Relaxed point defects in PaCuY2O6 (R-3m)

Each is one defect in a periodic cell, named by the atoms that it adds and removes. Nearby atoms may have rearranged, and its site needn't be the most stable one. Unless it was free, the lattice is the bulk crystal's, which may come from another functional.

O in place of one Y atom (Cu7O43Pa7Y13, charge -5), loosely relaxed in r2SCAN:
70
Lattice="-9.4097 3.2596 0 -1.8819 9.7788 0 -1.8819 -1.0865 -11.5936" pbc="T T T"
Pa -1.91 -1.067 -11.557
Pa -7.53 2.22 -11.553
Pa -3.78 2.23 -11.566
Pa -9.419 5.466 -11.519
Pa -11.311 8.733 -11.501
O -3.787 0.027 -10.87
O -5.675 3.304 -10.87
O -3.753 6.572 -10.946
O -9.413 3.309 -10.82
O -11.263 6.546 -10.762
O -7.529 6.529 -10.847
O -9.4 9.803 -10.813
O -7.488 2.217 -9.383
O -3.778 2.15 -9.385
O -5.601 5.466 -9.355
O -7.497 8.698 -9.367
O -9.371 5.467 -9.32
O -11.322 8.74 -9.251
O -3.766 8.71 -9.348
Y -9.401 3.292 -8.5
Y -5.635 3.292 -8.518
Y -11.283 6.536 -8.475
Y -7.452 6.538 -8.515
Y -9.37 9.805 -8.487
Y -5.628 9.772 -8.526
Y -3.629 6.465 -7.917
O -11.15 11.016 -7.674
O -5.632 1.087 -7.585
O -1.875 1.087 -7.618
O -3.788 4.163 -7.631
O -7.495 4.378 -7.577
O -9.36 7.622 -7.586
O -5.623 7.652 -7.554
Cu -10.953 11.025 -5.861
Cu -5.674 1.152 -5.768
Cu -1.896 1.346 -5.834
Cu -3.972 4.13 -5.808
Cu -7.515 4.38 -5.763
O -3.032 6.094 -5.796
Cu -9.356 7.642 -5.779
Cu -5.926 7.558 -5.779
O -1.906 1.611 -4.084
O -10.83 10.87 -4.077
O -4.028 4.226 -3.982
O -7.565 4.417 -3.953
O -6.138 7.423 -4.029
O -9.507 7.709 -3.98
O -7.551 10.911 -3.957
Y -2.161 5.61 -3.684
Y -7.558 2.239 -2.989
Y -3.783 2.184 -3.043
Y -9.489 5.495 -3.014
Y -5.703 5.501 -3.033
Y -7.597 8.746 -3.017
O -3.709 6.325 -2.156
O -5.681 3.295 -2.094
O -9.289 3.417 -2.054
O -1.929 3.366 -2.092
O -7.635 6.558 -2.071
O -5.814 9.866 -2.094
O -9.383 9.848 -2.018
O -5.687 5.484 -0.659
O -3.782 2.217 -0.631
O -9.445 5.509 -0.585
O -7.547 8.693 -0.585
O -3.785 8.715 -0.591
O -9.38 12.005 -0.579
O -1.846 5.459 -0.461
Pa -3.73 6.568 -0.024
Pa -5.636 9.785 -0.016

O in place of one Y atom (Cu7O43Pa7Y13, charge -4, atomic moments summing to 1 μB), loosely relaxed in r2SCAN:
70
Lattice="-9.4097 3.2596 0 -1.8819 9.7788 0 -1.8819 -1.0865 -11.5936" pbc="T T T"
Pa -7.526 2.206 -11.574
Pa -5.63 5.486 -11.575
Pa -3.78 8.696 -11.579
Pa -3.765 2.213 -11.536
Pa -9.422 5.447 -11.521
Pa -11.289 8.725 -11.507
O -5.641 3.312 -10.855
O -3.738 6.541 -10.894
O -9.409 9.818 -10.851
O -3.774 0.047 -10.85
O -9.416 3.272 -10.83
O -11.295 6.547 -10.784
O -7.541 6.519 -10.838
O -7.481 2.223 -9.39
O -3.785 2.191 -9.352
O -7.555 8.724 -9.404
O -9.411 5.455 -9.331
O -5.622 5.475 -9.335
O -11.296 8.725 -9.304
O -3.777 8.692 -9.348
Y -9.408 3.269 -8.498
Y -5.629 3.311 -8.489
Y -11.309 6.547 -8.453
Y -7.52 6.56 -8.499
Y -9.399 9.819 -8.494
Y -5.66 9.786 -8.516
Y -3.769 6.574 -8.248
O -5.648 1.109 -7.572
O -1.889 1.076 -7.625
O -3.764 4.265 -7.583
O -7.519 4.371 -7.573
O -9.404 7.637 -7.56
O -5.787 7.709 -7.637
O -11.15 10.97 -7.645
O -3.767 6.804 -6.06
Cu -5.644 1.121 -5.767
Cu -1.887 1.331 -5.841
Cu -7.502 4.384 -5.765
Cu -3.772 4.413 -5.755
Cu -5.623 7.443 -5.805
Cu -11.315 10.683 -5.813
Cu -9.432 7.643 -5.75
O -1.879 1.593 -4.09
O -6.095 7.386 -4.063
O -10.84 10.643 -4.071
O -7.53 4.361 -3.964
O -7.516 10.9 -3.969
O -3.773 4.366 -3.932
O -9.419 7.633 -3.939
Y -3.739 2.2 -3.066
Y -7.558 2.183 -3.038
Y -9.437 5.44 -3.034
Y -5.628 5.498 -3.047
Y -1.89 5.496 -3.043
Y -7.51 8.698 -3.043
O -5.648 3.288 -2.142
O -1.871 3.317 -2.08
O -9.287 3.361 -2.079
O -3.757 6.407 -2.071
O -7.575 6.522 -2.067
O -9.37 9.786 -2.059
O -5.782 9.882 -2.092
O -3.76 2.236 -0.636
O -9.429 5.478 -0.591
O -5.675 5.451 -0.628
O -1.843 5.457 -0.608
O -7.541 8.684 -0.592
O -9.381 11.971 -0.629
O -3.773 8.723 -0.534
Pa -5.639 9.796 -0.014

O in place of one Cu atom (Cu6O43Pa7Y14, charge +1), loosely relaxed in r2SCAN:
70
Lattice="-9.4097 3.2596 0 -1.8819 9.7788 0 -1.8819 -1.0865 -11.5936" pbc="T T T"
Pa -5.631 5.438 -11.591
O -3.762 0.008 -10.89
O -9.44 3.238 -10.882
O -5.638 3.283 -10.883
O -11.285 6.517 -10.897
O -7.53 6.519 -10.926
O -3.748 6.516 -10.904
O -9.396 9.772 -10.899
O -7.53 2.169 -9.416
O -3.772 2.16 -9.389
O -9.419 5.411 -9.403
O -5.638 5.467 -9.367
O -11.297 8.697 -9.403
O -7.501 8.682 -9.371
O -3.843 8.643 -9.33
Y -3.783 0.056 -8.532
Y -9.435 3.23 -8.531
Y -5.659 3.272 -8.534
Y -11.301 6.519 -8.537
Y -7.59 6.485 -8.547
Y -3.713 6.472 -8.537
Y -9.398 9.777 -8.542
O -5.655 1.102 -7.589
O -1.889 1.095 -7.592
O -7.56 4.292 -7.619
O -3.761 4.33 -7.596
O -9.461 7.606 -7.624
O -11.271 10.845 -7.591
O -5.66 7.585 -7.359
O -6.665 6.995 -6.535
Cu -5.662 1.125 -5.8
Cu -1.879 1.129 -5.801
Cu -3.733 4.307 -5.8
Cu -7.464 4.489 -5.837
Cu -9.271 7.569 -5.835
Cu -11.239 10.855 -5.803
O -1.878 1.103 -4.016
O -7.5 4.396 -4.044
O -3.74 4.37 -4.009
O -9.347 7.594 -4.041
O -11.269 10.872 -4.02
O -7.51 10.882 -4.016
O -5.604 7.626 -3.781
Y -7.508 2.185 -3.071
Y -3.766 2.205 -3.067
Y -9.401 5.426 -3.065
Y -1.843 5.439 -3.077
Y -5.625 5.533 -3.098
Y -7.425 8.659 -3.105
Y -3.809 8.666 -3.09
O -9.376 3.269 -2.186
O -5.645 3.268 -2.188
O -1.864 3.273 -2.209
O -7.566 6.495 -2.171
O -3.689 6.493 -2.163
O -9.394 9.786 -2.201
O -5.628 9.858 -2.164
O -3.753 2.21 -0.675
O -9.427 5.421 -0.68
O -5.642 5.441 -0.686
O -1.854 5.423 -0.684
O -7.511 8.689 -0.707
O -3.761 8.696 -0.694
O -9.402 11.95 -0.693
Pa -5.646 3.27 -0.011
Pa -1.876 3.269 -0.009
Pa -7.533 6.511 -0.015
Pa -9.393 9.774 -0.031
Pa -5.637 9.787 -0.003
Pa -1.891 9.768 0

O in place of one Cu atom (Cu6O43Pa7Y14, charge -1), loosely relaxed in r2SCAN:
70
Lattice="-9.4097 3.2596 0 -1.8819 9.7788 0 -1.8819 -1.0865 -11.5936" pbc="T T T"
Pa -11.276 2.184 -11.589
Pa -3.752 2.175 -11.588
Pa -9.386 5.448 -11.59
O -3.756 -0.006 -10.893
O -9.379 3.272 -10.927
O -5.637 3.254 -10.927
O -11.274 6.524 -10.909
O -7.496 6.535 -10.899
O -3.757 6.536 -10.901
O -9.414 9.803 -10.941
O -7.514 2.182 -9.422
O -3.749 2.184 -9.419
O -9.387 5.44 -9.414
O -5.629 5.387 -9.433
O -11.271 8.701 -9.43
O -7.569 8.725 -9.436
O -3.694 8.735 -9.429
Y -9.376 3.284 -8.516
Y -5.627 3.255 -8.527
Y -11.272 6.531 -8.525
Y -7.438 6.574 -8.478
Y -3.809 6.564 -8.501
Y -5.633 9.717 -8.498
Y -9.413 9.789 -8.533
O -5.615 7.626 -7.774
O -5.637 1.086 -7.618
O -1.86 1.099 -7.612
O -7.495 4.354 -7.605
O -3.743 4.352 -7.619
O -9.401 7.621 -7.611
O -11.279 10.88 -7.607
Cu -5.663 1.122 -5.819
Cu -1.837 1.143 -5.811
Cu -7.558 4.283 -5.803
Cu -3.717 4.32 -5.818
Cu -9.491 7.608 -5.811
Cu -11.23 10.877 -5.805
O -6.599 7.032 -4.687
O -1.861 1.106 -4.005
O -7.569 4.288 -3.995
O -3.762 4.36 -4.016
O -9.481 7.6 -4.002
O -11.27 10.879 -3.999
O -7.517 10.859 -4.017
O -5.507 7.706 -3.932
Y -5.686 5.474 -3.189
Y -7.52 8.633 -3.194
Y -7.503 2.163 -3.097
Y -3.76 2.18 -3.091
Y -9.399 5.445 -3.097
Y -1.886 5.435 -3.086
Y -3.688 8.741 -3.059
O -9.403 3.271 -2.195
O -5.633 3.279 -2.222
O -1.885 3.26 -2.188
O -7.541 6.518 -2.175
O -3.733 6.528 -2.195
O -9.389 9.762 -2.207
O -5.626 9.811 -2.197
O -3.754 2.184 -0.706
O -9.405 5.434 -0.691
O -1.864 5.434 -0.695
O -5.631 5.452 -0.717
O -7.509 8.695 -0.703
O -3.744 8.706 -0.711
O -9.403 11.961 -0.723
Pa -5.631 3.279 -0.031
Pa -3.751 6.523 -0.02
Pa -9.396 9.781 -0.016
Pa -5.641 9.787 -0.022

O in place of one Cu atom (Cu6O43Pa7Y14, charge -3), loosely relaxed in r2SCAN:
70
Lattice="-9.4097 3.2596 0 -1.8819 9.7788 0 -1.8819 -1.0865 -11.5936" pbc="T T T"
O -5.643 3.241 -10.955
O -9.381 3.271 -10.972
O -11.293 6.512 -10.952
O -9.429 9.78 -10.965
O -3.766 -0.01 -10.934
O -3.785 6.538 -10.938
O -7.508 6.528 -10.707
O -9.434 5.42 -9.476
O -5.615 5.37 -9.472
O -7.572 8.742 -9.477
O -3.712 8.725 -9.464
O -7.524 2.17 -9.445
O -3.762 2.17 -9.447
O -11.3 8.693 -9.449
Y -9.401 3.288 -8.602
Y -5.627 3.258 -8.597
Y -11.282 6.507 -8.604
Y -3.834 6.552 -8.563
Y -5.661 9.7 -8.574
Y -9.414 9.781 -8.599
Y -7.457 6.557 -8.494
O -5.636 7.613 -7.783
O -5.646 1.076 -7.657
O -1.877 1.09 -7.668
O -7.51 4.342 -7.657
O -3.757 4.34 -7.659
O -9.414 7.611 -7.668
O -11.295 10.877 -7.669
Cu -5.685 1.117 -5.858
Cu -1.885 1.123 -5.87
Cu -7.54 4.289 -5.856
Cu -3.731 4.33 -5.861
Cu -9.446 7.605 -5.868
Cu -11.239 10.87 -5.868
O -1.928 1.077 -4.077
O -7.536 4.325 -4.063
O -3.759 4.391 -4.069
O -9.383 7.583 -4.077
O -5.649 7.602 -4.143
O -11.272 10.867 -4.072
O -7.549 10.875 -4.064
Y -3.797 2.238 -3.166
Y -9.458 5.379 -3.167
Y -1.81 5.427 -3.162
Y -7.53 2.168 -3.143
Y -5.644 5.629 -3.092
Y -7.363 8.584 -3.088
Y -3.936 8.604 -3.097
O -9.414 3.268 -2.258
O -5.642 3.256 -2.256
O -1.886 3.261 -2.26
O -7.683 6.417 -2.292
O -3.604 6.447 -2.292
O -5.664 9.954 -2.3
O -9.417 9.773 -2.244
O -5.658 7.608 -1.493
O -9.421 11.955 -0.767
O -3.75 2.173 -0.731
O -5.624 5.328 -0.714
O -9.425 5.437 -0.727
O -1.887 5.418 -0.718
O -7.624 8.742 -0.697
O -3.676 8.754 -0.72
Pa -5.632 3.221 -0.071
Pa -9.385 3.294 -0.062
Pa -7.449 6.559 -0.112
Pa -3.832 6.561 -0.107
Pa -5.644 9.701 -0.112
Pa -9.456 9.789 -0.052
Pa -1.884 3.251 -0.042

O in place of one Pa atom (Cu7O43Pa6Y14, charge -3), loosely relaxed in r2SCAN:
70
Lattice="-9.4097 3.2596 0 -1.8819 9.7788 0 -1.8819 -1.0865 -11.5936" pbc="T T T"
Pa -3.738 2.105 -11.584
Pa -7.615 2.186 -11.583
Pa -5.582 5.407 -11.57
Pa -11.323 8.742 -11.565
Pa -7.506 8.744 -11.552
O -7.436 6.557 -10.997
O -5.643 3.241 -10.892
O -9.312 3.34 -10.874
O -3.929 0.069 -10.839
O -3.788 6.332 -10.839
O -11.313 6.565 -10.844
O -9.374 9.779 -10.83
O -7.521 2.16 -9.368
O -3.752 2.194 -9.372
O -5.706 5.399 -9.381
O -9.394 5.487 -9.407
O -7.544 8.638 -9.361
O -11.252 8.736 -9.354
O -3.767 8.694 -9.088
Y -9.478 3.224 -8.59
Y -3.761 6.603 -8.574
Y -5.572 9.744 -8.574
Y -5.653 3.245 -8.515
Y -7.535 6.492 -8.517
Y -11.302 6.561 -8.523
Y -9.382 9.781 -8.492
O -5.636 1.092 -7.564
O -1.861 1.207 -7.577
O -7.523 4.341 -7.554
O -3.776 4.349 -7.607
O -5.73 7.541 -7.581
O -9.406 7.6 -7.559
O -11.202 10.833 -7.555
Cu -1.873 1.141 -5.79
Cu -7.594 4.314 -5.756
Cu -3.776 4.349 -5.815
Cu -9.413 7.587 -5.767
Cu -5.709 7.569 -5.803
Cu -11.249 10.853 -5.771
Cu -7.531 10.853 -5.769
O -1.888 1.06 -3.994
O -3.782 4.356 -4.018
O -9.424 7.585 -3.968
O -5.68 7.598 -4.011
O -7.536 10.834 -3.964
O -11.307 10.874 -3.977
O -7.648 4.286 -3.947
Y -3.835 8.652 -3.204
Y -3.779 2.176 -3.063
Y -5.664 5.411 -3.06
Y -1.905 5.419 -3.064
Y -9.435 5.478 -3.01
Y -7.547 8.683 -3.018
Y -9.378 11.903 -3.003
O -5.649 3.293 -2.262
O -9.494 3.204 -2.203
O -1.95 3.239 -2.249
O -7.486 6.526 -2.234
O -3.785 6.539 -2.224
O -9.439 9.723 -2.229
O -5.635 9.74 -2.2
O -3.828 2.174 -0.754
O -1.891 5.376 -0.756
O -9.412 5.631 -0.778
O -3.586 8.777 -0.834
O -2.354 9.57 -0.803
O -9.259 11.85 -0.767
O -5.614 5.438 -0.737
O -7.539 8.712 -0.677
Pa -7.556 6.478 0.001

O in place of one Pa atom (Cu7O43Pa6Y14, charge -5), loosely relaxed in r2SCAN:
70
Lattice="-9.4097 3.2596 0 -1.8819 9.7788 0 -1.8819 -1.0865 -11.5936" pbc="T T T"
Pa -3.729 2.075 -11.585
Pa -9.452 5.382 -11.557
Pa -11.339 8.748 -11.56
Pa -5.604 5.396 -11.537
Pa -7.536 8.725 -11.524
O -5.653 3.222 -10.865
O -3.941 0.099 -10.798
O -9.304 3.327 -10.829
O -3.757 6.307 -10.799
O -11.318 6.548 -10.83
O -7.569 6.477 -10.838
O -9.411 9.782 -10.817
O -7.526 2.131 -9.361
O -3.759 2.203 -9.347
O -5.688 5.39 -9.337
O -9.476 5.451 -9.341
O -7.566 8.644 -9.325
O -11.254 8.704 -9.321
O -3.791 8.668 -9.075
Y -9.496 3.209 -8.585
Y -3.78 6.581 -8.566
Y -5.59 9.729 -8.567
Y -5.663 3.227 -8.523
Y -11.325 6.544 -8.508
Y -7.567 6.474 -8.519
Y -9.397 9.771 -8.493
O -5.649 1.087 -7.559
O -1.901 1.172 -7.586
O -7.562 4.296 -7.649
O -3.792 4.335 -7.562
O -5.755 7.53 -7.563
O -11.216 10.824 -7.578
O -9.419 7.59 -7.549
Cu -7.403 4.512 -5.881
Cu -2.008 1.183 -5.81
Cu -3.764 4.347 -5.768
Cu -9.393 7.62 -5.758
Cu -5.7 7.595 -5.778
Cu -11.234 10.712 -5.804
Cu -7.505 10.841 -5.766
O -7.277 4.736 -4.138
O -2.078 1.172 -4.035
O -3.74 4.37 -3.967
O -9.374 7.624 -3.964
O -5.616 7.673 -3.988
O -11.271 10.639 -4.029
O -7.501 10.828 -3.967
Y -3.604 8.784 -3.202
O -9.222 3.345 -3.113
Y -3.794 2.181 -3.021
Y -9.345 5.447 -3.036
Y -1.866 5.388 -3.019
Y -5.579 5.521 -3.038
Y -7.475 8.69 -2.993
Y -9.398 11.907 -3.016
O -1.911 3.206 -2.214
O -5.687 3.317 -2.246
O -7.465 6.571 -2.168
O -9.408 9.737 -2.198
O -3.705 6.597 -2.144
O -5.614 9.752 -2.132
O -2.845 9.256 -1.233
O -9.388 5.567 -0.754
O -9.307 11.878 -0.756
O -3.849 2.187 -0.727
O -1.877 5.349 -0.72
O -5.609 5.439 -0.709
O -7.55 8.714 -0.643
O -3.85 8.64 -0.366
Pa -5.752 3.268 0

O in place of one Pa atom (Cu7O43Pa6Y14, charge -7), loosely relaxed in r2SCAN:
70
Lattice="-9.4097 3.2596 0 -1.8819 9.7788 0 -1.8819 -1.0865 -11.5936" pbc="T T T"
Pa -7.61 2.168 -11.584
Pa -9.413 5.401 -11.562
Pa -5.574 5.437 -11.573
Pa -11.301 8.721 -11.569
O -5.642 3.259 -10.869
O -9.276 3.326 -10.814
O -3.727 6.354 -10.794
O -7.532 6.458 -10.825
O -11.305 6.554 -10.817
O -9.366 9.727 -10.826
O -3.907 0.071 -10.681
O -7.492 2.118 -9.351
O -3.755 2.212 -9.35
O -5.653 5.412 -9.326
O -9.434 5.454 -9.333
O -7.515 8.605 -9.324
O -11.237 8.702 -9.314
O -3.764 8.66 -9.044
Y -9.465 3.201 -8.596
Y -5.628 3.235 -8.564
Y -3.745 6.571 -8.574
Y -11.311 6.538 -8.549
Y -7.534 6.48 -8.532
Y -9.348 9.738 -8.541
Y -5.581 9.723 -8.528
O -5.619 1.077 -7.584
O -1.866 1.175 -7.648
O -7.532 4.301 -7.626
O -3.766 4.33 -7.584
O -9.398 7.581 -7.558
O -11.174 10.819 -7.599
O -5.723 7.523 -7.532
Cu -1.928 1.151 -5.883
Cu -7.408 4.325 -5.839
Cu -3.766 4.339 -5.793
Cu -9.413 7.562 -5.767
Cu -11.175 10.781 -5.82
Cu -7.497 10.829 -5.79
Cu -5.689 7.55 -5.747
O -1.969 1.109 -4.127
O -7.3 4.342 -4.069
O -11.179 10.749 -4.053
O -3.753 4.356 -4.008
O -9.431 7.539 -3.986
O -5.647 7.579 -3.965
O -7.486 10.794 -4.006
Y -5.598 5.431 -3.054
Y -1.876 5.47 -3.06
Y -7.463 2.158 -3.039
Y -7.571 8.591 -3.038
Y -3.649 2.07 -2.924
Y -9.556 5.279 -2.85
Y -3.684 8.886 -2.841
O -9.249 3.19 -2.604
O -5.597 3.27 -2.211
O -1.923 3.433 -2.237
O -7.517 6.46 -2.209
O -3.696 6.537 -2.219
O -9.389 9.714 -2.214
O -5.841 9.653 -2.213
O -1.993 1.117 -1.628
O -5.601 5.448 -0.74
O -1.854 5.411 -0.696
O -9.268 11.846 -0.743
O -3.892 2.217 -0.624
O -9.348 5.583 -0.65
O -3.83 8.545 -0.637
O -7.545 8.637 -0.647
Pa -1.846 3.101 -0.038
Pa -5.482 9.787 -0.029

Y in place of one O atom (Cu7O41Pa7Y15, charge +1), loosely relaxed in r2SCAN:
70
Lattice="-9.4097 3.2596 0 -1.8819 9.7788 0 -1.8819 -1.0865 -11.5936" pbc="T T T"
O -3.754 0.034 -10.914
O -9.426 3.258 -10.91
O -5.637 3.325 -10.872
O -11.287 6.526 -10.917
O -7.509 6.514 -10.903
O -3.784 6.519 -10.887
O -9.385 9.78 -10.894
O -7.538 2.205 -9.403
O -3.767 2.218 -9.377
O -9.463 5.426 -9.387
O -11.278 8.708 -9.4
O -7.469 8.711 -9.368
O -3.789 8.704 -9.368
O -5.67 5.688 -8.908
Y -7.764 6.644 -8.656
Y -5.663 3.156 -8.636
Y -3.558 6.612 -8.626
Y -3.746 0.1 -8.532
Y -9.45 3.275 -8.539
Y -11.297 6.525 -8.549
Y -9.383 9.808 -8.525
O -5.65 1.137 -7.636
O -1.869 1.141 -7.623
O -9.507 7.654 -7.626
O -11.207 10.922 -7.622
O -7.455 4.382 -7.461
O -3.9 4.429 -7.455
Y -5.727 5.545 -6.547
Cu -5.621 8.159 -6.044
Cu -1.898 1.042 -5.821
Cu -9.445 7.594 -5.822
Cu -7.452 10.817 -5.828
Cu -11.266 10.966 -5.817
Cu -7.884 4.053 -5.716
Cu -3.501 4.163 -5.704
O -5.638 7.473 -4.186
O -1.885 1.064 -4.019
O -7.523 4.321 -3.984
O -9.41 7.588 -4.023
O -7.501 10.847 -4.028
O -11.283 10.861 -4.018
O -3.74 4.319 -3.949
Y -3.762 2.133 -3.078
Y -9.425 5.429 -3.096
Y -1.857 5.441 -3.082
Y -7.506 8.655 -3.145
Y -3.766 8.657 -3.137
Y -9.399 11.92 -3.077
Y -5.626 5.442 -2.984
O -9.415 3.242 -2.221
O -5.652 3.244 -2.202
O -1.868 3.252 -2.226
O -7.514 6.511 -2.238
O -3.766 6.53 -2.207
O -5.635 9.739 -2.242
O -9.38 9.765 -2.241
O -3.762 2.186 -0.718
O -9.407 5.437 -0.74
O -5.643 5.441 -0.714
O -1.885 5.454 -0.741
O -7.513 8.694 -0.742
O -3.763 8.703 -0.714
O -9.416 11.947 -0.702
Pa -1.876 3.283 -0.053
Pa -0.015 0.012 -0.047
Pa -5.652 3.266 -0.026
Pa -7.539 6.524 -0.047
Pa -3.758 6.554 -0.013
Pa -9.39 9.773 -0.046
Pa -5.635 9.79 -0.038

Y in place of one O atom (Cu7O41Pa7Y15, charge +3), loosely relaxed in r2SCAN:
70
Lattice="-9.4097 3.2596 0 -1.8819 9.7788 0 -1.8819 -1.0865 -11.5936" pbc="T T T"
O -3.757 0.038 -10.934
O -9.439 3.27 -10.919
O -5.643 3.331 -10.907
O -11.29 6.526 -10.932
O -7.507 6.514 -10.894
O -3.783 6.52 -10.899
O -9.394 9.782 -10.902
O -7.542 2.205 -9.429
O -3.763 2.205 -9.418
O -9.418 5.444 -9.398
O -11.291 8.699 -9.416
O -7.466 8.688 -9.382
O -3.797 8.699 -9.376
O -5.641 5.563 -9.007
Y -5.663 3.113 -8.682
Y -7.694 6.603 -8.627
Y -3.584 6.604 -8.63
Y -3.745 0.105 -8.546
Y -9.458 3.264 -8.54
Y -11.282 6.523 -8.545
Y -9.386 9.79 -8.508
O -5.639 1.114 -7.639
O -1.873 1.136 -7.631
O -9.476 7.632 -7.625
O -11.222 10.915 -7.629
O -7.428 4.378 -7.443
O -3.845 4.385 -7.447
Y -5.63 5.305 -6.498
Cu -5.607 7.907 -6.037
Cu -5.608 1.1 -5.827
Cu -1.876 1.145 -5.824
Cu -9.526 7.595 -5.819
Cu -11.263 10.957 -5.82
Cu -7.95 4.077 -5.708
Cu -3.314 4.095 -5.705
O -5.637 7.556 -4.144
O -1.893 1.1 -4.024
O -7.524 4.351 -3.985
O -3.799 4.376 -3.992
O -9.428 7.612 -4.022
O -11.298 10.877 -4.018
O -7.52 10.876 -4.027
Y -7.529 2.159 -3.096
Y -3.778 2.162 -3.096
Y -9.436 5.453 -3.11
Y -1.87 5.462 -3.101
Y -7.511 8.688 -3.148
Y -3.771 8.696 -3.139
Y -5.644 5.48 -2.969
O -9.425 3.261 -2.204
O -5.662 3.276 -2.185
O -1.892 3.28 -2.217
O -7.523 6.54 -2.208
O -3.775 6.547 -2.162
O -9.389 9.773 -2.212
O -5.643 9.777 -2.212
O -3.771 2.199 -0.703
O -9.409 5.453 -0.738
O -5.643 5.455 -0.679
O -1.891 5.465 -0.714
O -7.508 8.698 -0.701
O -3.766 8.697 -0.696
O -9.422 11.948 -0.7
Pa -1.875 3.281 -0.071
Pa -0.016 0.024 -0.047
Pa -5.666 3.263 -0.032
Pa -7.54 6.53 -0.039
Pa -3.757 6.56 -0.005
Pa -9.392 9.777 -0.043
Pa -5.633 9.8 -0.031

Y in place of one O atom (Cu7O41Pa7Y15, charge +5), loosely relaxed in r2SCAN:
70
Lattice="-9.4097 3.2596 0 -1.8819 9.7788 0 -1.8819 -1.0865 -11.5936" pbc="T T T"
Pa -7.535 2.132 -11.591
O -3.752 -0.05 -10.962
O -11.313 6.473 -10.953
O -9.391 3.231 -10.949
O -7.405 6.399 -10.86
O -9.424 9.755 -10.949
O -5.631 3.415 -10.793
O -3.901 6.397 -10.847
O -7.56 8.702 -9.474
O -3.703 8.708 -9.456
O -3.768 2.14 -9.395
O -7.518 2.184 -9.372
O -9.457 5.401 -9.418
O -11.27 8.635 -9.436
Y -9.467 3.241 -8.592
Y -11.282 6.451 -8.598
Y -7.767 6.647 -8.629
Y -3.513 6.625 -8.63
Y -5.628 9.721 -8.612
Y -9.405 9.763 -8.553
Y -5.63 3.049 -8.476
O -5.631 7.341 -7.867
O -5.614 0.994 -7.616
O -1.901 1.041 -7.636
O -4.126 4.66 -7.552
O -9.485 7.607 -7.631
O -11.238 10.903 -7.63
O -7.116 4.703 -7.533
Y -5.637 6.049 -6.248
Cu -2.021 0.973 -5.848
Cu -7.616 4.209 -5.834
Cu -3.664 4.189 -5.835
Cu -9.442 7.559 -5.831
Cu -7.398 10.712 -5.823
Cu -11.27 10.84 -5.828
Cu -5.641 9.069 -5.391
O -5.691 7.402 -4.49
O -1.908 1.016 -4.06
O -7.549 4.235 -4.053
O -3.766 4.218 -4.053
O -9.417 7.53 -4.037
O -11.262 10.789 -4.034
O -7.508 10.773 -4.043
Y -1.866 5.345 -3.181
Y -3.672 8.658 -3.15
Y -3.767 2.085 -3.095
Y -9.421 5.386 -3.125
Y -7.586 8.619 -3.101
Y -9.407 11.858 -3.105
Y -5.684 5.254 -3.018
O -3.834 6.468 -2.358
O -9.402 3.208 -2.25
O -5.669 3.162 -2.184
O -1.884 3.179 -2.213
O -7.491 6.463 -2.25
O -9.374 9.7 -2.214
O -5.653 9.671 -2.243
O -5.63 5.367 -0.765
O -1.912 5.4 -0.823
O -3.746 8.629 -0.804
O -3.764 2.172 -0.673
O -9.394 5.393 -0.736
O -7.501 8.614 -0.674
O -9.463 11.879 -0.678
Pa -3.759 6.479 -0.248
Pa -7.525 6.456 -0.064
Pa -5.633 9.736 -0.071
Pa -1.892 9.74 -0.078
Pa -1.88 3.235 -0.049
Pa -9.418 9.721 -0.042

Y in place of one O atom (Cu7O41Pa7Y15, charge +2, atomic moments summing to 0.9 μB), loosely relaxed in r2SCAN:
70
Lattice="-9.4097 3.2596 0 -1.8819 9.7788 0 -1.8819 -1.0865 -11.5936" pbc="T T T"
O -3.756 0.039 -10.93
O -9.437 3.263 -10.907
O -5.639 3.323 -10.878
O -11.285 6.523 -10.913
O -7.524 6.523 -10.887
O -3.772 6.522 -10.894
O -9.39 9.786 -10.894
O -7.542 2.223 -9.412
O -3.762 2.236 -9.39
O -9.435 5.44 -9.382
O -11.286 8.7 -9.402
O -7.475 8.714 -9.383
O -3.798 8.71 -9.376
O -5.66 5.681 -8.889
Y -5.661 3.152 -8.634
Y -7.732 6.634 -8.646
Y -3.565 6.616 -8.638
Y -3.752 0.121 -8.547
Y -9.456 3.282 -8.536
Y -11.285 6.53 -8.539
Y -9.387 9.81 -8.512
O -5.652 1.137 -7.638
O -1.874 1.142 -7.629
O -9.483 7.655 -7.618
O -11.22 10.928 -7.626
O -7.432 4.422 -7.437
O -3.897 4.446 -7.428
Y -5.679 5.518 -6.5
Cu -5.646 8.149 -6.069
Cu -1.912 1.058 -5.828
Cu -9.465 7.601 -5.817
Cu -7.458 10.822 -5.831
Cu -11.249 10.943 -5.819
Cu -7.885 4.075 -5.703
Cu -3.448 4.131 -5.693
O -5.644 7.421 -4.236
O -1.889 1.059 -4.028
O -7.522 4.318 -3.972
O -3.757 4.315 -3.95
O -9.414 7.583 -4.022
O -7.504 10.842 -4.032
O -11.28 10.856 -4.023
Y -7.52 8.657 -3.156
Y -3.758 8.658 -3.151
Y -3.763 2.124 -3.093
Y -9.431 5.428 -3.107
Y -1.86 5.44 -3.095
Y -9.397 11.912 -3.09
Y -5.635 5.427 -2.975
O -9.421 3.238 -2.214
O -5.65 3.24 -2.186
O -1.878 3.247 -2.219
O -7.513 6.521 -2.229
O -3.773 6.53 -2.215
O -5.638 9.724 -2.242
O -9.376 9.762 -2.229
O -3.768 2.185 -0.717
O -9.405 5.441 -0.745
O -5.658 5.439 -0.7
O -1.873 5.448 -0.748
O -7.512 8.694 -0.724
O -3.771 8.708 -0.716
O -9.417 11.946 -0.708
Pa -1.875 3.287 -0.055
Pa -0.013 0.017 -0.05
Pa -5.66 3.264 -0.021
Pa -7.538 6.525 -0.042
Pa -3.76 6.557 -0.019
Pa -9.394 9.771 -0.043
Pa -5.638 9.795 -0.041
